Relaxed structures: Fd-3m Bi2Ir2O7(110) on F-43m SiC(110)

1 cell of Bi2Ir2O7(110) on 6 of SiC(110), with [1-10] along [1-1-1]; the film is strained by +3.4% and +3.4% in the plane and −2.7% along its normal. The learned potential PET-MAD placed the film on the substrate, for up to three pairs of terminations. DFT then relaxed up to 6 Å on each side of the interface, with the rest of the substrate held and the rest of the film rigid, and the same atoms of each slab alone.

The interface (16 Bi, 72 C, 16 Ir, 56 O and 72 Si atoms), relaxed in r2SCAN+rVV10:
232
Lattice="6.1523 4.3503 0 -6.1523 8.7007 0 0 0 44.8" pbc="T T F"
C -0.002 1.129 6.764
C -3.079 5.479 6.764
C -0.002 5.479 6.764
C 3.074 5.479 6.764
C -3.079 9.83 6.764
C -0.002 9.83 6.764
Si 1.534 1.952 7.001
Si -1.542 6.303 7.001
Si 1.534 6.303 7.001
Si 4.61 6.303 7.001
Si -1.542 10.653 7.001
Si 1.534 10.653 7.001
Si -0.001 0.003 8.233
Si -3.077 4.353 8.233
Si -0.001 4.353 8.233
Si 3.075 4.353 8.233
Si -3.077 8.703 8.233
Si -0.001 8.703 8.233
C -1.54 3.291 8.271
C 1.536 3.291 8.271
C 4.612 3.291 8.271
C -4.616 7.641 8.271
C -1.54 7.641 8.271
C 1.536 7.641 8.271
C -0.002 1.084 9.815
Si 1.537 2.173 9.841
C -3.078 5.435 9.815
C -0.002 5.435 9.815
C 3.075 5.435 9.815
Si -1.539 6.523 9.841
Si 1.537 6.523 9.841
Si 4.613 6.523 9.841
C -3.078 9.785 9.815
C -0.002 9.785 9.815
Si -1.539 10.873 9.841
Si 1.537 10.873 9.841
Si -0.001 0.002 11.356
C -1.54 3.267 11.36
C 1.536 3.267 11.36
C 4.613 3.267 11.36
Si -3.077 4.353 11.356
Si -0.001 4.353 11.356
Si 3.075 4.353 11.356
C -4.616 7.617 11.36
C -1.54 7.617 11.36
C 1.536 7.617 11.36
Si -3.077 8.703 11.356
Si -0.001 8.703 11.356
C 0 1.088 12.894
Si -1.538 2.175 12.894
Si 1.538 2.175 12.894
C -3.076 5.438 12.894
C 0 5.438 12.894
C 3.076 5.438 12.894
Si -4.614 6.526 12.894
Si -1.538 6.525 12.894
Si 1.538 6.525 12.894
C -3.076 9.788 12.894
C 0 9.788 12.894
Si -1.538 10.876 12.894
Si 0 0 14.432
C -1.538 3.263 14.432
C 1.538 3.263 14.432
C 4.614 3.263 14.432
Si -3.076 4.35 14.432
Si 0 4.35 14.432
Si 3.076 4.35 14.432
C -4.614 7.613 14.432
C -1.538 7.613 14.432
C 1.538 7.613 14.432
Si -3.076 8.701 14.432
Si 0 8.701 14.432
C 0 1.088 15.971
Si -1.538 2.175 15.971
Si 1.538 2.175 15.971
C -3.076 5.438 15.971
C 0 5.438 15.971
C 3.076 5.438 15.971
Si -4.614 6.526 15.971
Si -1.538 6.525 15.971
Si 1.538 6.525 15.971
C -3.076 9.788 15.971
C 0 9.788 15.971
Si -1.538 10.876 15.971
Si 0 0 17.509
C -1.538 3.263 17.509
C 1.538 3.263 17.509
C 4.614 3.263 17.509
Si -3.076 4.35 17.509
Si 0 4.35 17.509
Si 3.076 4.35 17.509
C -4.614 7.613 17.509
C -1.538 7.613 17.509
C 1.538 7.613 17.509
Si -3.076 8.701 17.509
Si 0 8.701 17.509
Si -1.534 2.171 19.048
C -3.079 5.435 19.04
C 3.078 5.432 19.044
Si -4.616 6.531 19.042
Si -1.543 6.522 19.041
C -3.074 9.8 19.049
C 0.004 9.788 19.032
C -0.001 1.088 19.06
Si 1.534 2.18 19.065
C 0.001 5.438 19.051
Si 1.543 6.517 19.055
Si -1.532 10.882 19.052
Si -0.007 0.02 20.626
C -1.527 3.257 20.581
C 1.542 3.259 20.62
Si 0.003 4.346 20.587
Si 3.085 4.34 20.581
C -4.619 7.638 20.567
C -1.548 7.623 20.572
C 1.544 7.599 20.612
Si -3.087 8.712 20.577
Si 0.009 8.686 20.55
Si 3.084 8.683 20.569
C -1.531 11.951 20.596
C 0.042 9.785 22.042
C -3.09 5.445 22.062
C 3.098 5.445 22.098
C -0.018 5.471 22.128
Si -4.604 6.527 22.072
Si -1.569 6.512 22.084
C 0.014 1.098 22.22
Si 1.532 2.207 22.233
Si 1.557 6.49 22.16
Si 4.599 6.543 22.151
C -3.083 9.786 22.162
Si -1.502 10.851 22.164
Si 3.21 4.278 23.54
Si 0.052 8.724 23.528
C -1.639 3.362 23.606
Si -0.063 4.345 23.607
C -1.429 7.64 23.573
Si -3.176 8.596 23.573
C -1.47 11.931 23.616
C 1.556 3.418 23.667
C -4.593 7.47 23.674
Si 2.96 8.837 23.67
Si 0.05 12.932 23.726
C 1.501 7.568 23.785
O -0.227 9.596 24.905
O 3.484 5.1 24.966
O 1.688 6.969 25.036
O 0.248 0.813 25.121
O -0.167 5.026 25.113
Ir 1.706 10.305 25.191
Ir -1.757 8.176 25.387
Bi -1.389 2.278 25.655
Bi 1.657 4.206 26.041
O -2.883 6.729 25.952
Bi -1.498 11.551 26.635
O 0.687 11.6 26.717
O 1.793 9.127 26.893
O -2.986 9.215 26.862
O -0.818 7.489 26.995
Bi -1.72 5.194 27.061
Ir 1.168 7.29 27.136
Ir -5.047 9.203 27.107
O 3.069 6.745 27.416
O 1.291 2.477 27.462
O 5.241 4.908 27.49
O 0.465 5.367 27.681
O -1.123 10.516 28.598
O -2.626 6.135 28.81
Bi -2.094 8.395 28.837
Bi 1.163 10.326 28.843
Ir 4.138 5.967 28.917
O 0.741 7.9 28.92
O -4.49 8.609 28.879
O -0.926 3.396 28.961
Ir 1.049 3.838 28.98
O 3.065 4.264 28.961
O 3.131 6.938 30.349
O 1.617 2.553 30.357
O 5.253 5.121 30.354
O 0.61 5.164 30.353
Bi -1.924 4.931 30.654
Ir 1.118 7.119 30.671
Ir -5.037 9.294 30.671
Bi -1.973 11.495 30.652
O -0.893 7.294 30.983
O -3.027 9.112 30.988
O 1.614 9.079 30.986
O 0.613 11.691 30.993
O 0.616 1.307 32.445
O -1.148 3.795 32.445
O 3.381 3.912 32.444
Bi 4.174 6.039 32.45
O -3.014 6.442 32.445
O 1.623 6.412 32.445
Ir -1.955 8.209 32.442
O -0.896 9.974 32.447
Ir 1.119 10.384 32.446
Bi 1.121 3.833 32.466
O -0.882 7.226 33.808
O 1.667 9.057 33.828
O -3.027 9.166 33.824
O 0.551 11.725 33.81
Bi -2.046 5.053 34.19
Ir 1.117 7.122 34.185
Ir -5.032 9.29 34.184
Bi -1.883 11.355 34.192
O 1.654 2.532 34.511
O 0.672 5.161 34.537
O 5.273 5.175 34.535
O 3.122 6.981 34.512
O 0.593 7.842 35.93
O -4.526 8.554 35.929
O -0.875 3.515 36.042
Ir 1.168 3.827 35.974
O 3.207 4.266 36.04
Ir 4.182 6.09 35.972
O -2.642 5.929 36.313
O -1.256 10.499 36.309
Bi -2.011 8.223 36.412
Bi 1.118 10.327 36.412
O 1.578 2.501 37.347
O 0.69 5.172 37.349
O 3.071 6.93 37.339
O 5.293 5.197 37.351
Ir 1.17 7.108 37.571
Ir -5.028 9.349 37.568
Bi 4.323 3.22 37.805
Bi -1.49 4.915 37.806
O -0.807 7.097 37.962
O -3.164 9.043 38.026
O 1.502 8.967 38.032
O 0.452 11.836 37.958

The strained slab of Fd-3m Bi2Ir2O7(110) alone (16 Bi, 16 Ir and 56 O atoms), relaxed in r2SCAN+rVV10:
88
Lattice="6.1523 4.3503 0 -6.1523 8.7007 0 0 0 25.92" pbc="T T F"
O -1.247 3.828 6.606
O 3.417 3.757 6.606
O 0.498 1.645 6.684
Bi 1.224 3.924 6.688
O 1.94 6.13 6.683
Bi 4.331 6.055 6.685
O -3.079 6.684 7.406
O -0.653 9.779 7.405
Ir -1.85 8.226 7.475
Ir 1.21 10.423 7.474
O -0.49 6.985 7.711
O 1.946 8.714 7.707
O -3.217 9.49 7.708
O 0.494 12.119 7.708
Ir 1.073 0.808 8.318
Bi -1.868 4.836 8.322
Ir 1.343 6.952 8.317
Bi -1.989 11.537 8.32
O 0.749 5.072 8.747
O 5.255 5.225 8.746
O 1.681 2.668 8.755
O 3.301 6.904 8.751
O 0.786 7.839 10.129
O -4.431 8.685 10.129
O -0.809 3.413 10.263
Ir 1.183 3.861 10.254
O 3.172 4.308 10.264
O -2.854 5.951 10.287
Ir 4.257 6.037 10.252
O -1.269 10.233 10.287
Bi -2.158 8.184 10.373
Bi 1.069 10.15 10.377
O 1.661 2.544 11.692
O 5.297 5.112 11.689
O 0.654 5.155 11.688
O 3.175 6.928 11.684
Bi -1.88 4.922 11.989
Ir 1.162 7.11 12.006
Ir -4.993 9.285 12.006
Bi -1.928 11.486 11.987
O -0.849 7.285 12.318
O -2.983 9.103 12.323
O 1.658 9.07 12.321
O 0.657 11.682 12.328
O 0.661 1.297 13.78
O -1.103 3.786 13.78
Bi 1.165 3.823 13.801
O 3.425 3.903 13.779
Bi 4.218 6.029 13.785
O -2.97 6.433 13.78
O 1.667 6.402 13.78
Ir -1.911 8.199 13.777
O -0.852 9.965 13.782
Ir 1.163 10.375 13.781
O -0.838 7.216 15.143
O 0.595 11.715 15.145
O 1.712 9.047 15.163
O -2.983 9.157 15.159
Bi -2.002 5.044 15.525
Ir 1.162 7.113 15.521
Ir -4.988 9.281 15.52
Bi -1.839 11.345 15.528
O 1.698 2.523 15.847
O 3.166 6.972 15.847
O 0.717 5.152 15.872
O 5.317 5.166 15.87
Ir 1.212 3.818 17.309
Ir 4.226 6.081 17.308
O 0.637 7.832 17.266
O -4.481 8.545 17.264
O -0.831 3.506 17.378
O 3.251 4.257 17.375
O -2.598 5.92 17.648
O -1.212 10.489 17.644
Bi -1.966 8.214 17.747
Bi 1.162 10.317 17.747
O 1.622 2.492 18.683
O 0.734 5.163 18.685
O 5.337 5.187 18.686
O 3.115 6.921 18.674
Ir 1.215 7.099 18.907
Ir -4.983 9.34 18.903
Bi 4.367 3.21 19.14
Bi -1.446 4.906 19.141
O -0.762 7.088 19.298
O 0.496 11.827 19.293
O -3.119 9.034 19.361
O 1.546 8.958 19.367

The interface (16 Bi, 72 C, 16 Ir, 56 O and 72 Si atoms), relaxed in r2SCAN+rVV10:
232
Lattice="6.1523 4.3503 0 -6.1523 8.7007 0 0 0 44.8" pbc="T T F"
C -0.002 1.129 6.782
C -3.079 5.479 6.782
C -0.002 5.479 6.782
C 3.074 5.479 6.782
C -3.079 9.83 6.782
C -0.002 9.83 6.782
Si 1.534 1.952 7.02
Si -1.542 6.303 7.02
Si 1.534 6.303 7.02
Si 4.61 6.303 7.02
Si -1.542 10.653 7.02
Si 1.534 10.653 7.02
Si -0.001 0.003 8.251
C -1.54 3.291 8.289
C 1.536 3.291 8.289
C 4.612 3.291 8.289
Si -3.077 4.353 8.251
Si -0.001 4.353 8.251
Si 3.075 4.353 8.251
C -4.616 7.641 8.289
C -1.54 7.641 8.289
C 1.536 7.641 8.289
Si -3.077 8.703 8.251
Si -0.001 8.703 8.251
C -0.002 1.084 9.833
C -3.078 5.435 9.833
C -0.002 5.435 9.833
C 3.075 5.435 9.833
C -3.078 9.785 9.833
C -0.002 9.785 9.833
Si 1.537 2.173 9.86
Si -1.539 6.523 9.86
Si 1.537 6.523 9.86
Si 4.613 6.523 9.86
Si -1.539 10.873 9.86
Si 1.537 10.873 9.86
Si -0.001 0.002 11.374
C -1.54 3.267 11.378
C 1.536 3.267 11.378
C 4.613 3.267 11.378
Si -3.077 4.353 11.374
Si -0.001 4.353 11.374
Si 3.075 4.353 11.374
C -4.616 7.617 11.378
C -1.54 7.617 11.378
C 1.536 7.617 11.378
Si -3.077 8.703 11.374
Si -0.001 8.703 11.374
C 0 1.088 12.913
Si -1.538 2.175 12.913
Si 1.538 2.175 12.913
C -3.076 5.438 12.913
C 0 5.438 12.913
C 3.076 5.438 12.913
Si -4.614 6.526 12.913
Si -1.538 6.525 12.913
Si 1.538 6.525 12.913
C -3.076 9.788 12.913
C 0 9.788 12.913
Si -1.538 10.876 12.913
Si 0 0 14.451
C -1.538 3.263 14.451
C 1.538 3.263 14.451
C 4.614 3.263 14.451
Si -3.076 4.35 14.451
Si 0 4.35 14.451
Si 3.076 4.35 14.451
C -4.614 7.613 14.451
C -1.538 7.613 14.451
C 1.538 7.613 14.451
Si -3.076 8.701 14.451
Si 0 8.701 14.451
C 0 1.088 15.989
Si -1.538 2.175 15.989
Si 1.538 2.175 15.989
C -3.076 5.438 15.989
C 0 5.438 15.989
C 3.076 5.438 15.989
Si -4.614 6.526 15.989
Si -1.538 6.525 15.989
Si 1.538 6.525 15.989
C -3.076 9.788 15.989
C 0 9.788 15.989
Si -1.538 10.876 15.989
Si 0 0 17.527
C -1.538 3.263 17.527
C 1.538 3.263 17.527
C 4.614 3.263 17.527
Si -3.076 4.35 17.527
Si 0 4.35 17.527
Si 3.076 4.35 17.527
C -4.614 7.613 17.527
C -1.538 7.613 17.527
C 1.538 7.613 17.527
Si -3.076 8.701 17.527
Si 0 8.701 17.527
C 0.004 1.098 19.058
Si -1.544 2.183 19.074
Si 1.542 2.179 19.067
C -3.084 5.431 19.094
C 0.001 5.43 19.069
C 3.076 5.442 19.06
Si -1.539 6.509 19.055
Si 1.537 6.523 19.06
C -3.073 9.786 19.059
C -0.004 9.786 19.068
Si -1.537 10.88 19.058
Si 1.537 10.874 19.079
Si 0.006 0.018 20.592
C -1.556 3.265 20.609
C 1.549 3.275 20.607
C 4.624 3.283 20.573
Si -0.01 4.329 20.609
Si 3.086 4.368 20.603
C -4.614 7.6 20.628
C -1.535 7.577 20.591
C 1.527 7.598 20.603
Si -3.072 8.675 20.574
Si -0.002 8.681 20.592
Si 3.063 8.688 20.66
C -0.017 1.158 22.101
Si 1.56 2.167 22.128
Si -1.539 6.449 22.121
Si 1.514 6.464 22.117
C -3.049 9.829 22.07
C 0 9.817 22.138
Si -1.536 10.909 22.102
Si -1.551 2.233 22.205
C 0.016 5.357 22.179
C 3.082 5.447 22.151
Si -4.589 6.517 22.224
C -3.093 5.396 22.285
Si -3.089 8.638 23.449
Si 6.098 4.369 23.532
C -1.575 7.656 23.538
Si -0.029 8.574 23.507
C 4.621 3.3 23.585
C 1.446 7.542 23.608
C -4.649 7.778 23.574
C 1.658 3.163 23.738
C -1.515 3.279 23.75
Si 0.065 4.188 23.729
Si 3.122 4.349 23.674
Si 3.013 8.457 23.861
O 1.967 2.418 24.98
O 3.122 5.3 25.035
O -0.027 0.645 25.062
O 0.308 5.151 25.098
Bi -1.671 6.192 25.345
Bi -0.745 10.732 25.439
Ir 1.638 6.703 25.475
Ir -4.239 9.013 25.493
O 2.61 8.604 25.589
O -0.066 7.584 25.961
O -4.771 7.183 26.131
O -2.264 9.146 26.141
Bi 4.677 5.786 26.682
O 4.584 3.441 26.91
O 1.489 1.16 27.252
O -0.327 3.415 27.331
Bi 1.797 3.381 27.254
O 2.33 6.159 27.335
Ir 1.944 10.203 27.441
O -2.233 6.402 27.523
Ir -1.151 8.168 27.535
O -0.047 9.817 27.536
O -4.713 7.109 28.847
O -0.079 7.139 28.834
O 2.46 8.796 28.765
O -2.237 8.961 28.929
Bi -1.149 4.497 29.027
Bi -1.037 11.477 29.006
Ir 1.902 6.888 29.104
Ir -4.217 9.095 29.104
O -0.096 0.532 29.394
O 2.314 2.369 29.354
O 1.377 4.938 29.438
O 3.905 6.707 29.422
O -0.111 3.223 30.863
Ir 1.904 3.634 30.862
O 3.923 4.042 30.862
Ir 4.982 5.808 30.858
O -1.987 5.862 30.861
O 1.401 7.607 30.862
Bi -1.194 7.989 30.867
O -3.745 8.362 30.862
O -0.363 10.095 30.862
Bi 1.906 10.133 30.883
O -0.115 0.546 32.318
O 2.401 2.328 32.321
O 1.394 4.939 32.317
O 3.916 6.713 32.313
Bi -1.14 4.706 32.618
Ir 1.903 6.894 32.634
Ir -4.253 9.069 32.635
Bi -1.188 11.27 32.616
O -0.108 7.069 32.947
O 2.399 8.854 32.95
O -4.754 7.115 32.957
O -2.243 8.887 32.952
Bi 1.823 3.385 34.288
Bi 4.722 5.81 34.277
O -0.494 3.497 34.376
O 4.055 3.587 34.378
O -2.227 6.249 34.413
Ir -1.156 7.992 34.389
O -0.079 9.737 34.413
Ir 1.921 10.17 34.392
O 2.45 6.333 34.537
O -4.595 9.772 34.537
O -4.659 7.032 35.909
O -0.156 7.183 35.906
O -2.117 8.833 35.917
O 2.393 8.982 35.919
Bi -1.207 4.85 36.318
Bi -1.064 11.162 36.316
Ir 1.808 7.111 36.37
Ir -4.076 8.907 36.373
O 0.214 0.188 36.95
O 2.749 1.947 37.004
O 1.164 5.366 36.96
O 3.67 7.162 37.006
O 0.15 2.939 37.233
Ir 1.949 3.659 37.173
O 3.739 4.386 37.231
Ir 5.018 5.84 37.169
Bi -1.12 8.014 37.941
Bi 1.952 10.194 37.94
O -1.892 5.84 38.043
O 1.213 7.901 38.005
O -3.531 8.084 38.006
O -0.357 10.191 38.044

The strained slab of Fd-3m Bi2Ir2O7(110) alone (16 Bi, 16 Ir and 56 O atoms), relaxed in r2SCAN+rVV10:
88
Lattice="6.1523 4.3503 0 -6.1523 8.7007 0 0 0 25.92" pbc="T T F"
O 2.194 2.185 6.592
O 3.745 6.517 6.59
O -0.023 0.332 6.655
O 1.26 5.042 6.657
Bi -0.946 5.18 6.778
Bi -0.629 11.257 6.777
Ir 1.942 6.932 7.079
Ir -4.166 9.048 7.079
O -4.665 7.086 7.25
O -0.072 7.118 7.25
O -2.353 8.653 7.241
O 2.179 8.773 7.245
Bi 1.88 3.546 8.248
Bi 4.923 5.767 8.244
O 4.283 3.476 8.277
O -0.494 3.703 8.277
O -2.159 6.16 8.606
Ir -1.195 7.989 8.647
O -0.11 9.787 8.603
Ir 1.936 10.089 8.648
O 1.313 1.097 8.713
O 2.425 6.049 8.713
O -4.664 7.057 10.081
O -0.101 7.132 10.082
O 2.463 8.773 10.085
O -2.26 8.923 10.085
Bi -1.192 4.566 10.371
Ir 1.903 6.839 10.437
Ir -4.27 9.042 10.438
Bi -1.281 11.236 10.371
O -0.107 0.444 10.801
O 2.439 2.266 10.786
O 1.338 4.928 10.803
O 3.904 6.721 10.781
O -0.119 3.183 12.163
Ir 1.896 3.593 12.162
O 3.915 4.001 12.162
O -1.995 5.822 12.161
Ir 4.974 5.768 12.159
O 1.393 7.567 12.162
Bi -1.202 7.948 12.167
O -3.753 8.321 12.162
O -0.371 10.055 12.162
Bi 1.898 10.093 12.183
O -0.123 0.505 13.618
O 2.393 2.288 13.62
O 1.386 4.898 13.617
O 3.908 6.672 13.613
Bi -1.148 4.666 13.918
Ir 1.895 6.853 13.934
Ir -4.261 9.029 13.935
Bi -1.196 11.23 13.916
O -0.116 7.028 14.247
O 2.391 8.814 14.25
O -4.762 7.075 14.257
O -2.251 8.846 14.252
Bi 1.815 3.345 15.588
Bi 4.714 5.77 15.577
O -0.502 3.456 15.676
O 4.047 3.547 15.678
O -2.235 6.208 15.713
Ir -1.164 7.952 15.689
O -0.087 9.696 15.713
Ir 1.913 10.13 15.692
O 2.442 6.292 15.837
O -4.603 9.731 15.837
O -4.667 6.991 17.209
O -0.164 7.143 17.206
O -2.125 8.793 17.217
O 2.385 8.942 17.219
Bi -1.215 4.81 17.618
Bi -1.072 11.122 17.616
Ir 1.8 7.07 17.67
Ir -4.084 8.866 17.673
O 0.206 0.147 18.25
O 1.156 5.325 18.26
O 3.662 7.122 18.306
O -3.411 10.607 18.303
O 0.142 2.898 18.533
Ir 1.941 3.619 18.473
O 3.731 4.346 18.531
Ir 5.01 5.8 18.469
Bi -1.128 7.974 19.241
Bi 1.944 10.153 19.24
O -1.9 5.799 19.343
O 1.205 7.861 19.305
O -3.539 8.044 19.306
O -0.365 10.151 19.343

The interface (16 Bi, 72 C, 16 Ir, 56 O and 72 Si atoms), relaxed in r2SCAN+rVV10:
232
Lattice="6.1523 4.3503 0 -6.1523 8.7007 0 0 0 46.08" pbc="T T F"
C -0.002 1.129 6.539
C -3.079 5.479 6.539
C -0.002 5.479 6.539
C 3.074 5.479 6.539
C -3.079 9.83 6.539
C -0.002 9.83 6.539
Si 1.534 1.952 6.777
Si -1.542 6.303 6.777
Si 1.534 6.303 6.777
Si 4.61 6.303 6.777
Si -1.542 10.653 6.777
Si 1.534 10.653 6.777
Si -0.001 0.003 8.008
C -1.54 3.291 8.046
C 1.536 3.291 8.046
C 4.612 3.291 8.046
Si -3.077 4.353 8.008
Si -0.001 4.353 8.008
Si 3.075 4.353 8.008
C -4.616 7.641 8.046
C -1.54 7.641 8.046
C 1.536 7.641 8.046
Si -3.077 8.703 8.008
Si -0.001 8.703 8.008
C -0.002 1.084 9.59
Si 1.537 2.173 9.616
C -3.078 5.435 9.59
C -0.002 5.435 9.59
C 3.075 5.435 9.59
Si -1.539 6.523 9.616
Si 1.537 6.523 9.616
Si 4.613 6.523 9.616
C -3.078 9.785 9.59
C -0.002 9.785 9.59
Si -1.539 10.873 9.616
Si 1.537 10.873 9.616
Si -0.001 0.002 11.131
C -1.54 3.267 11.135
C 1.536 3.267 11.135
C 4.613 3.267 11.135
Si -3.077 4.353 11.131
Si -0.001 4.353 11.131
Si 3.075 4.353 11.131
C -4.616 7.617 11.135
C -1.54 7.617 11.135
C 1.536 7.617 11.135
Si -3.077 8.703 11.131
Si -0.001 8.703 11.131
C 0 1.088 12.67
Si -1.538 2.175 12.67
Si 1.538 2.175 12.67
C -3.076 5.438 12.67
C 0 5.438 12.67
C 3.076 5.438 12.67
Si -4.614 6.526 12.67
Si -1.538 6.525 12.67
Si 1.538 6.525 12.67
C -3.076 9.788 12.67
C 0 9.788 12.67
Si -1.538 10.876 12.67
Si 0 0 14.208
C -1.538 3.263 14.208
C 1.538 3.263 14.208
C 4.614 3.263 14.208
Si -3.076 4.35 14.208
Si 0 4.35 14.208
Si 3.076 4.35 14.208
C -4.614 7.613 14.208
C -1.538 7.613 14.208
C 1.538 7.613 14.208
Si -3.076 8.701 14.208
Si 0 8.701 14.208
C 0 1.088 15.746
Si -1.538 2.175 15.746
Si 1.538 2.175 15.746
C -3.076 5.438 15.746
C 0 5.438 15.746
C 3.076 5.438 15.746
Si -4.614 6.526 15.746
Si -1.538 6.525 15.746
Si 1.538 6.525 15.746
C -3.076 9.788 15.746
C 0 9.788 15.746
Si -1.538 10.876 15.746
Si 0 0 17.284
C -1.538 3.263 17.284
C 1.538 3.263 17.284
C 4.614 3.263 17.284
Si -3.076 4.35 17.284
Si 0 4.35 17.284
Si 3.076 4.35 17.284
C -4.614 7.613 17.284
C -1.538 7.613 17.284
C 1.538 7.613 17.284
Si -3.076 8.701 17.284
Si 0 8.701 17.284
C 0 1.097 18.82
Si 1.539 2.182 18.829
C -3.079 5.432 18.834
C -0.006 5.435 18.826
C 3.074 5.434 18.823
Si -4.606 6.531 18.823
Si -1.545 6.523 18.819
Si 1.536 6.522 18.823
Si 4.607 6.53 18.832
C -3.074 9.796 18.831
C 0.005 9.794 18.817
Si -1.534 10.879 18.822
Si 0.005 0.014 20.349
C -1.543 7.623 20.349
Si 0.013 8.686 20.331
C -1.549 3.237 20.376
C 1.533 3.256 20.374
C 4.626 3.272 20.36
Si -0.019 4.328 20.355
Si 3.075 4.342 20.353
C -4.612 7.63 20.356
C 1.538 7.584 20.359
Si -3.073 8.719 20.377
Si 3.069 8.683 20.386
C 0.003 1.113 21.927
C -3.092 5.431 21.936
C -0.027 5.431 21.911
C 3.089 5.426 21.923
Si -4.582 6.535 21.895
Si -1.569 6.499 21.86
Si 1.528 6.479 21.936
C 0.014 9.811 21.879
C -3.054 9.855 21.933
Si -1.517 10.896 21.908
Si 1.541 2.2 21.969
Si 4.596 6.546 21.996
Si -0.049 4.14 23.25
Si 0.098 8.472 23.16
Si 3.061 4.15 23.254
Si 0.029 12.897 23.256
C 1.547 7.526 23.397
C -4.551 7.675 23.385
C -1.54 7.656 23.364
Si -3.086 8.76 23.444
C -1.585 3.298 23.464
C 1.527 3.296 23.482
Si 3.003 8.615 23.474
C -1.51 11.979 23.489
O -1.637 6.788 24.501
O 2.525 9.443 24.856
Ir -3.545 7.064 25.146
O -3.092 9.213 25.12
Bi -0.604 10.121 25.23
O 0.76 11.568 25.902
O 0.061 8.563 26.669
O 2.229 5.981 26.842
O 0.651 1.417 26.927
O -1.339 4.111 26.862
Bi -0.517 6.203 26.874
O -2.772 6.591 26.918
Bi 2.643 8.215 26.949
Ir -3.564 10.513 26.874
O -1.539 11.026 26.931
Ir -0.337 12.776 27.069
O 2.155 3.177 28.26
O 4.653 5.124 28.285
O -2.948 9.256 28.286
Bi -0.389 2.922 28.449
O 0.64 11.795 28.434
Ir 2.658 5.201 28.587
Ir -3.468 7.307 28.63
Bi -0.407 9.389 28.65
O 0.647 5.359 28.904
O -1.419 7.109 28.924
O 3.183 7.108 28.993
O 2.188 9.71 28.97
O 0.426 1.895 30.402
Bi 2.688 2.07 30.433
O 3.075 4.422 30.378
Ir -0.381 6.215 30.409
O -4.038 7.999 30.413
O 0.694 7.958 30.413
Ir 2.693 8.423 30.42
O -1.194 10.697 30.43
O -1.466 4.497 30.452
Bi -0.266 12.762 30.523
O 0.666 5.331 31.868
O 3.179 7.117 31.864
O -1.46 7.151 31.872
O 2.174 9.723 31.869
Bi -0.398 3.02 32.17
Ir 2.679 5.159 32.186
Ir -3.474 7.331 32.186
Bi -0.378 9.487 32.167
O 2.173 3.204 32.498
O 4.692 4.973 32.501
O -2.977 9.287 32.504
O 0.668 11.86 32.509
O 2.209 5.908 33.943
Bi -0.541 6.312 33.926
Bi 2.653 8.356 33.874
O -1.462 11.017 33.941
O 0.689 1.45 33.981
O -1.215 4.111 33.997
O -2.964 6.653 33.997
O 0.381 8.388 34.004
Ir -3.458 10.593 33.95
Ir -0.39 12.741 33.966
O 2.178 3.162 35.421
O 4.722 4.949 35.446
O -2.992 9.308 35.426
O 0.687 11.812 35.398
Bi -0.316 2.888 35.711
Ir 2.68 5.15 35.715
Ir -3.498 7.382 35.809
O 0.679 5.261 35.992
O 3.238 7.075 36.001
Bi -0.242 9.57 35.952
O -1.47 7.199 36.098
O 2.164 9.768 36.197
O 3.198 4.389 37.432
Ir -0.278 6.217 37.373
O 0.756 7.914 37.382
O -4.019 8.188 37.527
Ir 2.716 8.248 37.451
Bi -3.45 10.424 37.467
Bi 5.631 4.077 37.633
O -1.365 4.428 37.564
O -1.242 10.672 37.625
O 0.279 2.036 37.743
O 0.741 5.364 38.827
O 3.124 6.982 38.846
Ir 2.738 5.123 39.112
Bi -0.178 3.38 39.312
O 2.032 3.325 39.495
O 4.604 4.838 39.47

The strained slab of Fd-3m Bi2Ir2O7(110) alone (16 Bi, 16 Ir and 56 O atoms), relaxed in r2SCAN+rVV10:
88
Lattice="6.1523 4.3503 0 -6.1523 8.7007 0 0 0 28" pbc="T T F"
O 1.993 9.855 6.624
O -1.59 6.901 6.7
Bi -0.156 9.924 6.867
Ir -3.418 7.268 7.1
O -3.153 9.116 7.353
O 0.718 11.881 7.393
O 0.207 8.544 8.424
O -1.29 4.1 8.61
Bi -0.586 6.208 8.558
O 2.248 5.93 8.69
Bi 2.687 8.154 8.745
O -1.386 10.898 8.708
O 0.74 1.358 8.814
O -2.917 6.494 8.769
Ir -3.466 10.373 8.754
Ir -0.31 12.712 8.854
O 2.24 3.155 10.093
O 4.683 5.031 10.128
O -2.891 9.202 10.205
O 0.658 11.733 10.211
Bi -0.271 2.977 10.262
Ir 2.696 5.157 10.426
Bi -0.406 9.432 10.401
Ir -3.472 7.262 10.487
O -1.432 7.05 10.734
O 0.725 5.234 10.823
O 3.174 7.109 10.768
O 2.192 9.636 10.752
O 0.436 1.879 12.207
O 3.147 4.392 12.213
O -1.459 4.461 12.241
Ir -0.363 6.183 12.222
O -4.028 7.97 12.242
Ir 2.69 8.389 12.23
O -1.167 10.656 12.199
Bi 2.702 2.035 12.271
O 0.709 7.921 12.26
Bi -0.325 12.769 12.332
O 0.67 5.309 13.684
O -1.455 7.129 13.688
O 3.183 7.095 13.68
O 2.178 9.701 13.685
Bi -0.394 2.998 13.986
Ir 2.683 5.137 14.002
Ir -3.47 7.309 14.002
Bi -0.374 9.465 13.983
O 2.178 3.182 14.314
O 4.697 4.951 14.317
O -2.972 9.265 14.32
O 0.673 11.837 14.325
Bi -0.537 6.29 15.742
Bi 2.657 8.334 15.69
O 0.694 1.428 15.797
O -1.211 4.088 15.813
O 2.213 5.886 15.759
O -2.959 6.631 15.813
O 0.386 8.366 15.82
Ir -3.454 10.571 15.767
O -1.458 10.995 15.757
Ir -0.386 12.719 15.782
O 2.182 3.14 17.237
O -2.987 9.285 17.242
O 0.691 11.79 17.215
O 4.726 4.927 17.262
Bi -0.312 2.866 17.527
Ir 2.684 5.128 17.531
Ir -3.493 7.36 17.625
O 0.683 5.239 17.808
O 3.242 7.053 17.817
Bi -0.238 9.548 17.768
O -1.466 7.177 17.914
O 2.168 9.745 18.013
O 3.203 4.367 19.248
Ir -0.273 6.195 19.189
O 0.76 7.892 19.199
O -4.015 8.166 19.343
Ir 2.72 8.226 19.267
Bi -3.446 10.402 19.283
Bi 5.636 4.055 19.449
O -1.361 4.406 19.38
O -1.237 10.65 19.441
O 0.284 2.014 19.559
O 0.745 5.341 20.643
O 3.129 6.96 20.662
Ir 2.742 5.101 20.928
Bi -0.174 3.358 21.128
O 2.036 3.303 21.311
O 4.609 4.816 21.286
